Relaxed crystal structures

CrVO3 (R-3), relaxed in r2SCAN:
{"group": "R-3", "cell": {"a": 4.948, "c": 13.855}, "sites": [["Cr", "6c", 0, 0, 0.3456], ["V", "6c", 0, 0, 0.1513], ["O", "18f", 0.3085, -0.0027, 0.251]]}

CrV2O5 (Cc), relaxed in r2SCAN:
{"group": "Cc", "cell": {"a": 9.976, "b": 5.03, "c": 6.923, "beta": 112.08}, "sites": [["Cr", "4a", 0, -0.0035, 0], ["V", "4a", 0.1316, 0.4969, 0.2245], ["V", "4a", 0.8669, 0.4977, 0.7724], ["O", "4a", 0.0786, 0.3395, 0.9441], ["O", "4a", 0.919, 0.6568, 0.0525], ["O", "4a", 0.1883, 0.8429, 0.1589], ["O", "4a", 0.8034, 0.1513, 0.8356], ["O", "4a", -0.0008, 0.199, 0.2464]]}

Cr2VO5 (Cc), relaxed in r2SCAN:
{"group": "Cc", "cell": {"a": 9.797, "b": 4.996, "c": 7.002, "beta": 111.71}, "sites": [["Cr", "4a", 0, 0.0002, 0], ["V", "4a", 0.1329, 0.5056, 0.2183], ["Cr", "4a", 0.8759, 0.4991, 0.7837], ["O", "4a", 0.0834, 0.3473, 0.9446], ["O", "4a", 0.9174, 0.6626, 0.0519], ["O", "4a", 0.1892, 0.8349, 0.1591], ["O", "4a", 0.8091, 0.1561, 0.8405], ["O", "4a", 0.0021, 0.198, 0.2513]]}

CrV2O5 (Cc), relaxed in r2SCAN:
{"group": "Cc", "cell": {"a": 9.895, "b": 5, "c": 7.011, "beta": 112.14}, "sites": [["V", "4a", 0, -0.0095, 0], ["V", "4a", 0.1265, 0.5092, 0.2118], ["Cr", "4a", 0.8724, 0.4888, 0.7767], ["O", "4a", 0.0756, 0.3399, 0.9376], ["O", "4a", 0.9112, 0.6595, 0.0436], ["O", "4a", 0.1855, 0.8552, 0.1486], ["O", "4a", 0.8062, 0.1426, 0.8331], ["O", "4a", -0.0053, 0.2002, 0.2441]]}

VWO4 (P21212), relaxed in r2SCAN:
{"group": "P2_12_12", "cell": {"a": 4.945, "b": 4.576, "c": 5.63}, "sites": [["V", "2a", 0, 0, 0.8802], ["W", "2b", 0, 0.5, 0.3656], ["O", "4c", 0.1557, 0.2623, 0.1254], ["O", "4c", 0.3248, 0.743, 0.3898]]}
